Relaxed structures from a DFT study of Se on Si's site at the extrinsic stacking fault on (111) in SiC (F-43m)

They can include metastable forms and reference structures, such as a clean host or a free molecule. Learned potentials proposed many of the starting structures, and made any amorphous part.

A guest at one site (C120SeSi119), relaxed in r2SCAN:
240
Lattice="9.2414 -5.3355 0 0 10.671 0 0 0 25.1666" pbc="T T T"
Si 4.632 -2.675 0.004
Si 7.709 -2.672 0
Si 0.007 -0.005 -0.001
Si 3.089 -0.005 0.001
Si 6.168 -0.005 -0.002
Si 1.548 2.664 -0.001
Si 4.627 2.663 -0.002
Si 7.708 2.663 -0.001
Si 0.007 5.332 -0.002
Si 3.088 5.331 -0.002
Si 6.168 5.331 0
Si 1.549 7.998 0.001
C 4.628 -2.672 1.888
C 7.707 -2.671 1.885
C 0.005 -0.003 1.884
C 3.086 -0.003 1.886
C 6.166 -0.003 1.884
C 1.546 2.665 1.884
C 4.625 2.665 1.884
C 7.706 2.664 1.884
C 0.005 5.333 1.884
C 3.086 5.332 1.884
C 6.167 5.332 1.885
C 1.545 8 1.886
Si 6.167 -3.561 2.514
Si 1.545 -0.892 2.513
Si 4.626 -0.893 2.513
Si 7.706 -0.892 2.512
Si 0.005 1.775 2.512
Si 3.085 1.776 2.512
Si 6.165 1.775 2.512
Si 1.545 4.444 2.512
Si 4.625 4.443 2.512
Si 7.706 4.443 2.512
Si 0.005 7.111 2.512
Si 3.086 7.111 2.513
C 6.164 -3.559 4.399
C 1.543 -0.891 4.398
C 4.623 -0.891 4.398
C 7.704 -0.891 4.398
C 0.003 1.777 4.398
C 3.083 1.777 4.398
C 6.163 1.777 4.398
C 1.543 4.445 4.398
C 4.623 4.445 4.398
C 7.704 4.444 4.398
C 0.002 7.112 4.398
C 3.083 7.112 4.398
Si 7.704 -4.448 5.026
Si 3.083 -1.78 5.026
Si 6.163 -1.78 5.026
Si 1.543 0.888 5.026
Si 4.622 0.888 5.025
Si 7.703 0.888 5.025
Si 0.002 3.556 5.025
Si 3.082 3.556 5.025
Si 6.163 3.555 5.025
Si 1.542 6.224 5.025
Si 4.623 6.223 5.026
Si 0.002 8.891 5.026
C 7.702 -4.447 6.912
C 3.08 -1.778 6.912
C 6.161 -1.779 6.911
C 1.54 0.889 6.912
C 4.619 0.889 6.91
C 7.701 0.889 6.911
C 0 3.557 6.911
C 3.08 3.557 6.911
C 6.161 3.556 6.911
C 1.54 6.226 6.91
C 4.621 6.224 6.911
C 0 8.892 6.912
Si 4.62 -2.667 7.538
Si 7.701 -2.668 7.539
Si 0 0 7.539
Si 3.079 0 7.54
Si 6.159 0.001 7.537
Si 1.54 2.668 7.539
Si 4.62 2.667 7.537
Si 7.701 2.668 7.539
Si 0 5.337 7.537
Si 3.079 5.336 7.537
Si 6.161 5.335 7.539
Si 1.54 8.004 7.54
C 9.239 -5.334 9.424
C 4.617 -2.666 9.423
C 7.699 -2.665 9.424
C 3.077 0.001 9.426
C 6.156 0.003 9.421
C 9.24 0.003 9.421
C 1.537 2.669 9.425
C 4.617 2.668 9.421
C 7.699 2.669 9.425
C 3.075 5.338 9.421
C 6.158 5.336 9.424
C 1.538 8.006 9.426
Si 6.157 -3.555 10.054
Si 9.239 -3.557 10.057
Si 1.536 -0.887 10.061
Si 4.618 -0.888 10.057
Si 7.697 -0.883 10.05
Si 3.077 1.779 10.057
Si 6.157 1.781 10.056
Si 9.239 1.781 10.057
Si 1.536 4.448 10.056
Si 4.613 4.446 10.05
Si 7.7 4.448 10.057
Si 3.078 7.116 10.057
C 6.156 -3.554 11.942
C 9.236 -3.555 11.95
C 4.617 -0.888 11.949
C 7.695 -0.876 11.935
C 3.075 1.779 11.95
C 6.155 1.784 11.948
C 9.238 1.783 11.95
C 1.532 4.448 11.948
C 4.606 4.445 11.935
C 7.697 4.45 11.95
C 3.077 7.116 11.949
C 1.532 -0.885 11.956
Si 9.231 -5.329 12.588
Si 4.619 -2.667 12.576
Si 7.696 -2.651 12.558
Si 3.078 0 12.574
Si 6.156 0.006 12.573
Si 9.234 0.004 12.573
Si 1.534 2.67 12.573
Si 4.614 2.672 12.573
Si 7.696 2.672 12.573
Si 3.073 5.337 12.573
Si 6.143 5.332 12.558
Si 1.539 8.005 12.574
C 7.696 -2.632 14.421
C 6.127 5.322 14.421
C 9.216 -5.321 14.499
C 4.619 -2.667 14.464
C 3.079 0 14.462
C 6.153 0.009 14.458
C 9.234 0.006 14.461
C 1.536 2.67 14.463
C 4.612 2.671 14.461
C 7.697 2.671 14.463
C 3.068 5.338 14.458
C 1.539 8.005 14.462
Si 7.611 -4.394 15.07
Si 3.081 -1.779 15.092
Si 6.157 -1.773 15.099
Si 9.229 -1.778 15.082
Si 1.54 0.892 15.072
Si 4.618 0.897 15.093
Si 7.693 0.892 15.091
Si 3.074 3.562 15.091
Si 6.154 3.567 15.082
Si 9.239 3.555 15.072
Si 1.532 6.223 15.093
Si 4.614 6.225 15.099
C 7.312 -4.222 16.817
C 3.081 -1.779 16.991
C 9.225 -1.784 16.981
C 6.121 -1.701 16.993
C 1.661 0.91 16.982
C 4.628 0.915 16.99
C 7.696 0.897 16.988
C 3.071 3.557 16.988
C 6.157 3.573 16.981
C 1.522 6.205 16.99
C 4.533 6.221 16.993
C 0.042 8.777 16.982
Si 4.622 -2.668 17.607
Si 7.636 -2.627 17.582
Si 3.14 -0.016 17.631
Si 6.15 0.035 17.619
Si 9.228 -0.003 17.612
Si 1.534 2.696 17.62
Si 4.616 2.68 17.612
Si 7.674 2.659 17.62
Si 3.045 5.327 17.619
Si 6.093 5.371 17.582
Si 1.584 7.959 17.631
Se 0.052 -0.031 17.653
C 4.631 -2.674 19.503
C 7.707 -2.676 19.49
C 3.105 -0.009 19.515
C 6.171 0.004 19.51
C 1.545 2.662 19.504
C 4.627 2.667 19.503
C 7.708 2.666 19.504
C 0.004 5.33 19.503
C 3.082 5.324 19.51
C 6.171 5.334 19.49
C 1.56 7.986 19.515
C 0.063 -0.037 19.633
Si 6.171 -3.563 20.127
Si 4.643 -0.898 20.14
Si 7.707 -0.895 20.13
Si 0.007 1.799 20.147
Si 3.093 1.774 20.134
Si 6.164 1.775 20.138
Si 1.544 4.445 20.138
Si 4.629 4.443 20.13
Si 7.686 4.429 20.147
Si 0.01 7.105 20.134
Si 3.099 7.098 20.14
Si 1.602 -0.926 20.176
C 6.17 -3.563 22.019
C 1.568 -0.905 22.048
C 4.634 -0.897 22.027
C 7.71 -0.895 22.02
C 0.008 1.772 22.026
C 3.089 1.774 22.021
C 6.169 1.776 22.023
C 1.546 4.44 22.023
C 4.63 4.441 22.02
C 7.71 4.442 22.026
C 0.008 7.109 22.021
C 3.093 7.105 22.027
Si 7.709 0.884 22.649
Si 3.089 3.553 22.649
Si 7.706 -4.45 22.652
Si 3.103 -1.792 22.668
Si 6.172 -1.786 22.651
Si 1.554 0.882 22.654
Si 4.629 0.883 22.651
Si 0.007 3.555 22.654
Si 6.166 3.552 22.654
Si 1.549 6.22 22.651
Si 4.632 6.218 22.652
Si 0.013 8.884 22.654
C 7.709 -4.451 24.537
C 3.094 -1.787 24.548
C 6.17 -1.784 24.538
C 1.548 0.885 24.539
C 4.628 0.885 24.537
C 7.708 0.885 24.536
C 0.007 3.552 24.538
C 3.088 3.553 24.536
C 6.168 3.553 24.538
C 1.547 6.22 24.537
C 4.63 6.219 24.538
C 0.008 8.887 24.538

A guest at one site (C120SeSi119), relaxed in r2SCAN:
240
Lattice="9.2414 -5.3355 0 0 10.671 0 0 0 25.1666" pbc="T T T"
Si 4.611 2.662 0
C 7.697 -2.67 1.881
C 3.076 -0.002 1.882
C 6.157 -0.002 1.88
C 9.238 -0.002 1.88
C 1.536 2.665 1.882
C 4.615 2.664 1.884
C 7.697 2.665 1.882
C 3.077 5.333 1.88
C 6.157 5.334 1.882
C 9.238 5.333 1.881
C 1.537 8.001 1.881
C 4.617 8.001 1.88
Si 9.238 -3.559 2.509
Si 4.618 -0.891 2.508
Si 7.698 -0.891 2.508
Si 3.076 1.776 2.511
Si 6.157 1.776 2.509
Si 9.238 1.777 2.509
Si 1.537 4.444 2.508
Si 4.617 4.444 2.509
Si 7.698 4.444 2.509
Si 3.078 7.112 2.508
Si 6.158 7.112 2.509
Si 1.537 9.78 2.509
C 6.16 -3.557 4.394
C 9.24 -3.558 4.395
C 4.62 -0.89 4.394
C 7.7 -0.889 4.394
C 3.079 1.778 4.396
C 6.16 1.778 4.395
C 1.539 4.446 4.394
C 4.62 4.446 4.395
C 7.7 4.446 4.395
C 0 7.114 4.394
C 3.08 7.113 4.394
C 1.539 9.781 4.395
Si 7.701 -4.446 5.022
Si 3.08 -1.779 5.022
Si 6.161 -1.779 5.022
Si 1.539 0.889 5.023
Si 4.62 0.889 5.022
Si 7.701 0.89 5.021
Si 0 3.557 5.022
Si 3.08 3.557 5.022
Si 6.161 3.557 5.022
Si 1.54 6.225 5.022
Si 4.621 6.224 5.021
Si 0 8.892 5.022
C 7.703 -4.445 6.908
C 3.083 -1.778 6.908
C 6.164 -1.777 6.907
C 1.542 0.89 6.908
C 4.623 0.89 6.908
C 7.704 0.892 6.907
C 0.002 3.559 6.908
C 3.083 3.558 6.908
C 6.163 3.558 6.908
C 1.543 6.226 6.907
C 4.624 6.226 6.907
C 0.002 8.894 6.908
Si 4.624 -2.667 7.534
Si 7.704 -2.666 7.535
Si 0.002 0.001 7.535
Si 3.083 0.001 7.535
Si 6.165 0.002 7.534
Si 1.542 2.669 7.535
Si 4.624 2.669 7.534
Si 7.704 2.67 7.536
Si 0.002 5.338 7.534
Si 3.084 5.338 7.534
Si 6.164 5.337 7.536
Si 1.543 8.005 7.535
C 4.627 -2.667 9.418
C 7.706 -2.665 9.421
C 0.005 0.003 9.42
C 3.086 0.002 9.42
C 6.169 0.004 9.418
C 1.545 2.672 9.42
C 4.626 2.671 9.419
C 7.706 2.672 9.423
C 0.004 5.34 9.418
C 3.087 5.34 9.418
C 6.167 5.338 9.423
C 1.545 8.006 9.421
Si 4.631 -0.888 10.047
Si 1.546 4.454 10.047
Si 6.167 -3.555 10.053
Si 1.544 -0.886 10.054
Si 7.708 -0.886 10.052
Si 0.005 1.78 10.054
Si 3.087 1.782 10.05
Si 6.166 1.782 10.053
Si 4.626 4.449 10.053
Si 7.708 4.45 10.057
Si 0.005 7.118 10.053
Si 3.086 7.118 10.052
C 6.169 -3.555 11.946
C 1.547 -0.884 11.946
C 4.638 -0.889 11.931
C 7.712 -0.886 11.945
C 0.008 1.782 11.946
C 3.088 1.783 11.938
C 6.167 1.782 11.945
C 4.627 4.449 11.945
C 1.549 4.461 11.932
C 0.006 7.12 11.946
C 3.089 7.121 11.945
C 7.712 4.452 11.953
Si 4.63 -2.662 12.569
Si 7.71 -2.664 12.569
Si 0.013 0.008 12.584
Si 3.101 -0.003 12.554
Si 6.171 0.003 12.57
Si 1.548 2.687 12.554
Si 4.625 2.67 12.573
Si 7.705 2.671 12.57
Si 0.01 5.341 12.569
Si 3.088 5.343 12.57
Si 6.166 5.337 12.57
Si 1.548 8.009 12.569
C 3.117 -0.012 14.417
C 1.548 2.705 14.417
C 4.632 -2.663 14.457
C 7.708 -2.664 14.46
C 0.028 0.016 14.495
C 6.176 0.004 14.455
C 4.626 2.671 14.46
C 7.705 2.671 14.458
C 0.01 5.343 14.457
C 3.091 5.346 14.455
C 6.165 5.337 14.458
C 1.547 8.008 14.46
Si 7.704 -4.442 15.068
Si 3.09 -1.767 15.079
Si 6.17 -1.772 15.087
Si 1.633 0.943 15.066
Si 4.63 0.891 15.095
Si 7.712 0.889 15.09
Si 0.015 3.559 15.079
Si 3.087 3.565 15.095
Si 6.163 3.558 15.089
Si 1.551 6.229 15.087
Si 4.626 6.234 15.09
Si 0.005 8.893 15.068
C 1.933 1.116 16.812
C 3.086 -1.761 16.977
C 6.173 -1.778 16.984
C 4.71 0.886 16.989
C 7.722 0.87 16.986
C 9.202 3.444 16.978
C 0.018 3.553 16.977
C 3.123 3.636 16.989
C 6.162 3.558 16.987
C 1.547 6.235 16.984
C 7.583 6.247 16.978
C 4.615 6.253 16.986
Si 4.627 -2.653 17.608
Si 7.709 -2.639 17.617
Si 3.151 0.038 17.578
Si 6.199 -0.008 17.616
Si 7.66 2.625 17.627
Si 1.608 2.709 17.578
Si 4.622 2.668 17.603
Si 0.016 5.334 17.608
Si 6.103 5.321 17.627
Si 3.093 5.373 17.616
Si 1.569 7.996 17.617
Se 9.192 5.307 17.651
C 7.698 -2.672 19.501
C 3.072 0 19.486
C 6.161 -0.01 19.506
C 9.239 -0.004 19.499
C 1.536 2.66 19.486
C 4.612 2.663 19.499
C 7.683 2.651 19.511
C 3.071 5.34 19.506
C 6.138 5.328 19.511
C 1.535 8.002 19.501
C 4.616 8.003 19.499
C 9.179 5.299 19.63
Si 9.236 -3.535 20.143
Si 4.614 -0.891 20.126
Si 7.699 -0.89 20.134
Si 3.072 1.774 20.123
Si 6.143 1.764 20.137
Si 9.233 1.771 20.131
Si 1.535 4.441 20.126
Si 4.599 4.438 20.137
Si 3.079 7.112 20.134
Si 6.15 7.111 20.131
Si 1.556 9.766 20.143
Si 7.64 4.411 20.173
C 9.235 -3.562 22.023
C 4.612 -0.893 22.016
C 7.696 -0.894 22.02
C 3.072 1.774 22.015
C 6.149 1.771 22.023
C 9.235 1.774 22.017
C 1.532 4.441 22.016
C 4.608 4.44 22.023
C 7.675 4.431 22.045
C 3.074 7.112 22.02
C 6.154 7.11 22.017
C 1.532 9.778 22.023
Si 6.154 -1.782 22.645
Si 1.536 0.887 22.648
Si 4.61 0.883 22.648
Si 7.693 0.885 22.647
Si 3.07 3.551 22.648
Si 1.534 6.22 22.645
Si 4.613 6.22 22.647
Si 9.236 -1.78 22.651
Si 6.139 3.545 22.664
Si 9.23 3.55 22.65
Si 7.689 6.218 22.65
Si 3.077 8.888 22.651
C 6.155 -1.782 24.532
C 9.235 -1.782 24.535
C 1.534 0.886 24.534
C 4.613 0.885 24.535
C 7.695 0.886 24.533
C 6.149 3.55 24.544
C 3.072 3.552 24.535
C 9.235 3.553 24.535
C 1.534 6.221 24.532
C 4.615 6.221 24.533
C 7.694 6.221 24.535
C 3.074 8.889 24.535
Si 7.695 -2.671 25.162
Si 3.074 -0.004 25.163
Si 6.155 -0.003 25.161
Si 9.236 -0.003 25.161
Si 1.534 2.664 25.163
Si 7.694 2.664 25.164
Si 3.075 5.332 25.161
Si 6.154 5.331 25.164
Si 9.235 5.332 25.162
Si 1.535 7.999 25.162
Si 4.616 8 25.161

A guest at one site (C120SeSi119), relaxed in r2SCAN:
240
Lattice="9.2414 -5.3355 0 0 10.671 0 0 0 25.1666" pbc="T T T"
C 4.622 -2.669 1.882
C 7.701 -2.668 1.881
C 0 0 1.881
C 3.081 0 1.881
C 6.16 0 1.88
C 1.54 2.668 1.881
C 4.619 2.667 1.881
C 7.701 2.667 1.881
C 0 5.337 1.881
C 3.08 5.336 1.88
C 6.161 5.335 1.881
C 1.54 8.003 1.881
Si 6.162 -3.558 2.509
Si 1.54 -0.889 2.508
Si 4.621 -0.89 2.507
Si 7.701 -0.889 2.507
Si 0 1.778 2.508
Si 3.08 1.778 2.508
Si 6.16 1.778 2.507
Si 1.54 4.447 2.507
Si 4.62 4.446 2.507
Si 7.701 4.446 2.508
Si 0 7.114 2.508
Si 3.081 7.114 2.507
C 6.161 -3.557 4.394
C 1.54 -0.889 4.394
C 4.621 -0.89 4.394
C 7.701 -0.889 4.393
C 0 1.778 4.394
C 3.08 1.778 4.394
C 6.16 1.778 4.393
C 1.54 4.447 4.393
C 4.62 4.446 4.393
C 7.701 4.446 4.394
C 0 7.114 4.394
C 3.08 7.114 4.394
Si 7.701 -4.447 5.021
Si 3.08 -1.779 5.02
Si 6.161 -1.779 5.02
Si 1.54 0.889 5.021
Si 4.62 0.889 5.02
Si 7.701 0.889 5.02
Si 0 3.557 5.02
Si 3.08 3.557 5.02
Si 6.161 3.557 5.02
Si 1.54 6.225 5.02
Si 4.621 6.225 5.02
Si 0 8.893 5.021
C 7.701 -4.446 6.907
C 3.08 -1.779 6.907
C 6.161 -1.779 6.906
C 1.54 0.889 6.907
C 4.62 0.889 6.906
C 7.7 0.889 6.906
C 0 3.557 6.906
C 3.08 3.557 6.906
C 6.16 3.557 6.906
C 1.54 6.225 6.906
C 4.621 6.225 6.906
C 0 8.893 6.907
Si 4.621 -2.668 7.533
Si 7.701 -2.668 7.533
Si 0 0 7.533
Si 3.08 0 7.533
Si 6.16 0 7.532
Si 1.54 2.668 7.533
Si 4.62 2.668 7.532
Si 7.7 2.668 7.533
Si -0.001 5.336 7.532
Si 3.08 5.336 7.532
Si 6.161 5.335 7.533
Si 1.54 8.003 7.533
C 4.621 -2.668 9.418
C 7.701 -2.668 9.419
C 0 0 9.419
C 3.08 0 9.419
C 6.16 -0.001 9.417
C 1.539 2.668 9.419
C 4.62 2.668 9.417
C 7.7 2.668 9.419
C -0.001 5.336 9.417
C 3.08 5.336 9.417
C 6.16 5.335 9.419
C 1.54 8.004 9.419
Si 4.621 -0.89 10.049
Si 7.701 -0.889 10.049
Si 3.08 1.779 10.049
Si 6.159 1.778 10.047
Si 1.54 4.448 10.047
Si 4.62 4.446 10.049
Si 0 7.114 10.049
Si 3.081 7.114 10.049
Si 6.161 -3.557 10.051
Si 9.24 -3.557 10.051
Si 1.539 -0.889 10.051
Si 7.701 4.447 10.051
C 6.162 -3.558 11.941
C 1.539 -0.889 11.945
C 4.622 -0.891 11.941
C 7.701 -0.888 11.94
C -0.001 1.779 11.943
C 3.08 1.779 11.94
C 6.157 1.777 11.938
C 4.619 4.445 11.94
C 7.7 4.446 11.943
C 1.539 4.45 11.938
C -0.001 7.114 11.94
C 3.082 7.114 11.941
Si 9.238 -5.334 12.572
Si 4.623 -2.67 12.568
Si 7.7 -2.666 12.569
Si 3.083 -0.001 12.563
Si 6.161 -0.001 12.567
Si 9.24 0.001 12.567
Si 1.54 2.674 12.557
Si 4.619 2.668 12.567
Si 7.695 2.665 12.557
Si 3.081 5.336 12.567
Si 6.158 5.335 12.569
Si 1.542 8.001 12.563
C 7.702 -2.663 14.447
C 3.084 0 14.45
C 1.54 2.677 14.439
C 7.692 2.663 14.439
C 6.157 5.332 14.447
C 1.542 8 14.449
C 9.236 -5.333 14.47
C 4.623 -2.67 14.452
C 6.16 -0.001 14.453
C 4.619 2.667 14.455
C 0 5.337 14.455
C 3.08 5.336 14.453
Si 1.543 0.902 15.041
Si 9.232 3.548 15.041
Si 7.682 -4.436 15.117
Si 3.085 -1.782 15.082
Si 6.163 -1.78 15.091
Si 9.236 -1.779 15.084
Si 4.626 0.89 15.09
Si 7.699 0.887 15.083
Si 3.081 3.559 15.083
Si 6.158 3.561 15.084
Si 1.542 6.22 15.09
Si 4.623 6.223 15.091
C 7.609 -4.393 16.95
C 1.654 0.972 16.925
C 9.226 3.416 16.925
C 3.089 -1.784 16.972
C 6.156 -1.762 16.985
C 9.232 -1.775 16.98
C 4.639 0.894 16.983
C 7.702 0.887 16.98
C 3.083 3.556 16.981
C 6.153 3.563 16.98
C 1.546 6.205 16.983
C 4.604 6.22 16.985
Si 4.628 -2.672 17.604
Si 7.692 -2.685 17.599
Si 3.121 -0.016 17.625
Si 6.164 0 17.61
Si 9.239 0.001 17.609
Si 1.532 2.715 17.614
Si 4.619 2.668 17.609
Si 7.656 2.651 17.614
Si 3.082 5.332 17.61
Si 6.171 5.352 17.599
Si 1.575 7.976 17.625
Se 0.431 -0.249 17.808
C 4.618 -2.666 19.498
C 7.692 -2.658 19.497
C 3.093 0.009 19.512
C 6.162 0.005 19.5
C 9.237 0.001 19.498
C 1.533 2.667 19.499
C 4.617 2.671 19.498
C 7.698 2.674 19.499
C 3.076 5.332 19.5
C 6.148 5.338 19.497
C 1.539 7.987 19.512
C 9.214 -5.32 19.677
Si 6.159 -3.556 20.126
Si 1.572 -0.908 20.145
Si 4.628 -0.888 20.135
Si 7.697 -0.884 20.126
Si 3.083 1.781 20.133
Si 6.153 1.778 20.13
Si 9.24 1.774 20.133
Si 4.614 4.447 20.126
Si 1.536 4.453 20.13
Si 3.083 7.107 20.135
Si 9.22 -3.508 20.156
Si 7.648 4.44 20.156
C 6.161 -3.558 22.017
C 1.553 -0.897 22.036
C 4.624 -0.892 22.021
C 7.701 -0.888 22.017
C 0.001 1.785 22.033
C 3.079 1.78 22.018
C 6.158 1.778 22.017
C 9.239 1.779 22.018
C 1.539 4.448 22.017
C 4.619 4.445 22.017
C 7.696 4.442 22.033
C 3.084 7.112 22.021
Si 7.699 -4.445 22.649
Si 6.163 -1.78 22.647
Si 1.544 0.887 22.65
Si 4.619 0.888 22.645
Si 7.699 0.89 22.646
Si 3.079 3.558 22.646
Si 1.54 6.227 22.645
Si 4.622 6.223 22.647
Si 0.004 8.89 22.65
Si 3.088 -1.783 22.656
Si 0 3.564 22.654
Si 6.155 3.553 22.654
C 7.701 -4.446 24.535
C 3.085 -1.781 24.54
C 6.162 -1.779 24.534
C 1.541 0.889 24.536
C 4.62 0.889 24.532
C 7.7 0.89 24.533
C 0 3.56 24.537
C 3.079 3.557 24.533
C 6.158 3.556 24.537
C 1.54 6.226 24.532
C 4.622 6.224 24.534
C 0 8.892 24.536
Si 4.623 -2.669 25.163
Si 7.701 -2.667 25.162
Si 0 0 25.161
Si 3.081 -0.001 25.162
Si 6.16 0 25.16
Si 1.54 2.668 25.161
Si 4.618 2.667 25.162
Si 7.701 2.667 25.161
Si -0.001 5.338 25.162
Si 3.08 5.336 25.16
Si 6.16 5.335 25.162
Si 1.541 8.003 25.162

A guest at one site (C120SeSi119), relaxed in r2SCAN:
240
Lattice="9.2414 -5.3355 0 0 10.671 0 0 0 25.1666" pbc="T T T"
C 7.69 -2.664 1.876
C 3.081 -0.16 1.852
C 0.004 0.002 1.884
C 6.158 0.002 1.884
C 9.233 0.008 1.876
C 1.401 2.748 1.852
C 4.76 2.748 1.852
C 7.712 2.672 1.876
C 3.081 5.332 1.884
C 6.17 5.343 1.876
C 1.538 7.992 1.876
C 4.623 7.992 1.876
Se 3.081 1.779 2.025
Si 6.161 -3.557 2.509
Si 9.197 -3.565 2.538
Si 4.651 -0.924 2.538
Si 7.704 -0.89 2.515
Si 6.206 1.77 2.538
Si 7.699 4.445 2.514
Si 1.525 4.489 2.538
Si 4.636 4.49 2.538
Si 0 7.114 2.509
Si 3.081 7.117 2.515
Si 1.511 9.747 2.538
C 6.161 -3.557 4.399
C 9.239 -3.56 4.407
C 4.625 -0.89 4.407
C 7.703 -0.89 4.4
C 6.164 1.776 4.407
C 4.62 4.45 4.407
C 7.7 4.445 4.4
C 1.542 4.45 4.407
C 0 7.114 4.399
C 3.081 7.116 4.4
C 1.537 9.781 4.407
C 3.081 1.779 4.474
Si 3.081 -1.776 5.029
Si 6.165 -1.778 5.035
Si 1.553 0.897 5.03
Si 4.609 0.897 5.03
Si 7.703 0.886 5.035
Si 3.081 3.543 5.03
Si 0.003 3.556 5.029
Si 6.159 3.556 5.029
Si 9.238 3.557 5.035
Si 1.543 6.228 5.035
Si 4.619 6.228 5.035
Si 7.7 6.222 5.035
C 3.081 -1.777 6.916
C 6.164 -1.78 6.919
C 1.533 0.885 6.925
C 4.628 0.885 6.925
C 7.704 0.888 6.919
C 0.002 3.556 6.916
C 3.081 3.566 6.925
C 6.16 3.556 6.916
C 9.239 3.556 6.919
C 1.541 6.228 6.919
C 4.621 6.228 6.919
C 7.699 6.223 6.919
Si 4.621 -2.666 7.545
Si 7.703 -2.669 7.545
Si -0.001 0 7.547
Si 3.081 0.004 7.544
Si 6.162 -0.001 7.547
Si 1.544 2.666 7.544
Si 4.618 2.666 7.544
Si 7.7 2.667 7.545
Si 0.002 5.335 7.545
Si 3.081 5.337 7.547
Si 6.159 5.335 7.545
Si 1.54 8.005 7.545
C 4.621 -2.666 9.43
C 7.702 -2.668 9.43
C 3.081 0 9.431
C 6.164 -0.001 9.433
C 1.54 2.668 9.431
C 4.621 2.668 9.431
C 7.701 2.667 9.43
C 0.001 5.335 9.43
C 3.081 5.339 9.433
C 6.16 5.335 9.43
C 9.239 5.334 9.433
C 1.54 8.005 9.43
Si 6.161 -3.557 10.061
Si 1.54 -0.888 10.062
Si 4.621 -0.888 10.062
Si 7.703 -0.89 10.063
Si 0.001 1.778 10.062
Si 3.081 1.779 10.061
Si 6.161 1.778 10.062
Si 1.541 4.446 10.062
Si 4.62 4.446 10.062
Si 7.7 4.446 10.063
Si 0 7.114 10.061
Si 3.081 7.116 10.063
C 6.161 -3.557 11.953
C 1.54 -0.889 11.954
C 4.621 -0.889 11.954
C 7.702 -0.89 11.954
C 0 1.778 11.954
C 3.081 1.779 11.954
C 6.161 1.778 11.954
C 1.541 4.447 11.954
C 4.621 4.447 11.954
C 7.701 4.446 11.954
C 0 7.114 11.953
C 3.081 7.115 11.954
Si 4.621 -2.667 12.577
Si 7.702 -2.668 12.577
Si 0 0 12.577
Si 3.081 0 12.577
Si 6.162 0 12.577
Si 1.541 2.668 12.577
Si 4.621 2.668 12.577
Si 7.701 2.668 12.577
Si 0.001 5.336 12.577
Si 3.081 5.336 12.577
Si 6.161 5.336 12.577
Si 1.54 8.004 12.577
C 4.621 -2.668 14.463
C 7.701 -2.668 14.463
C 0 0 14.463
C 3.081 0 14.463
C 6.161 0 14.463
C 1.54 2.668 14.463
C 4.621 2.668 14.463
C 7.701 2.668 14.463
C 0 5.336 14.463
C 3.081 5.336 14.463
C 6.161 5.336 14.463
C 1.54 8.003 14.463
Si 7.701 -4.446 15.094
Si 3.081 -1.778 15.094
Si 6.161 -1.778 15.094
Si 1.541 0.889 15.094
Si 4.621 0.889 15.094
Si 7.701 0.889 15.094
Si 0 3.557 15.094
Si 3.081 3.557 15.094
Si 6.161 3.557 15.094
Si 1.54 6.225 15.094
Si 4.621 6.225 15.094
Si 0 8.893 15.094
C 7.702 -4.446 16.986
C 3.081 -1.778 16.987
C 6.161 -1.778 16.986
C 1.541 0.89 16.986
C 4.621 0.89 16.986
C 7.701 0.89 16.986
C 0 3.557 16.987
C 3.081 3.557 16.986
C 6.161 3.557 16.987
C 1.54 6.225 16.986
C 4.621 6.225 16.986
C 0 8.893 16.986
Si 4.621 -2.668 17.61
Si 7.701 -2.668 17.61
Si 0.001 0 17.609
Si 3.081 0 17.61
Si 6.161 0 17.609
Si 1.541 2.668 17.61
Si 4.621 2.668 17.61
Si 7.702 2.668 17.61
Si 0 5.336 17.61
Si 3.081 5.335 17.609
Si 6.161 5.336 17.61
Si 1.54 8.003 17.61
C 4.621 -2.669 19.497
C 7.701 -2.667 19.497
C 0.001 0.001 19.495
C 3.081 0 19.497
C 6.16 0.001 19.495
C 1.541 2.668 19.497
C 4.621 2.668 19.497
C 7.702 2.668 19.497
C -0.001 5.336 19.497
C 3.081 5.334 19.495
C 6.162 5.336 19.497
C 1.54 8.002 19.497
Si 6.161 -3.557 20.125
Si 1.541 -0.89 20.122
Si 4.621 -0.89 20.122
Si 7.699 -0.888 20.122
Si 0 1.779 20.122
Si 3.081 1.779 20.124
Si 6.162 1.779 20.122
Si 1.54 4.446 20.122
Si 4.622 4.446 20.122
Si 7.704 4.448 20.122
Si 0 7.114 20.125
Si 3.081 7.112 20.122
C 6.161 -3.557 22.014
C 9.24 -3.555 22.009
C 4.62 -0.891 22.009
C 7.696 -0.886 22.007
C 3.081 1.779 22.015
C 6.163 1.781 22.009
C 1.538 4.447 22.009
C 4.623 4.447 22.009
C 7.706 4.449 22.007
C 0 7.114 22.014
C 3.081 7.109 22.007
C 1.541 9.78 22.009
Si 7.703 -4.445 22.639
Si 6.16 -1.777 22.639
Si 9.235 -1.775 22.629
Si 1.535 0.886 22.632
Si 4.626 0.886 22.632
Si 7.7 0.89 22.639
Si 3.081 3.563 22.632
Si 6.168 3.561 22.629
Si 1.541 6.223 22.639
Si 4.621 6.223 22.639
Si 0.002 8.894 22.639
Si 3.081 8.885 22.629
C 7.701 -4.445 24.529
C 6.16 -1.779 24.529
C 9.231 -1.772 24.512
C 1.528 0.882 24.521
C 4.633 0.882 24.521
C 7.701 0.891 24.529
C 3.081 3.571 24.521
C 6.172 3.563 24.512
C 1.539 6.224 24.529
C 4.622 6.224 24.529
C 0.001 8.892 24.529
C 3.081 8.881 24.512
Si 3.081 -0.005 25.116
Si 1.536 2.67 25.116
Si 4.625 2.67 25.116
Si 7.699 -2.667 25.152
Si 6.166 -0.003 25.153
Si 9.24 0.002 25.152
Si 7.704 2.668 25.152
Si 3.081 5.341 25.153
Si 6.163 5.337 25.152
Si 9.237 5.333 25.153
Si 1.54 8.001 25.152
Si 4.622 8.001 25.152
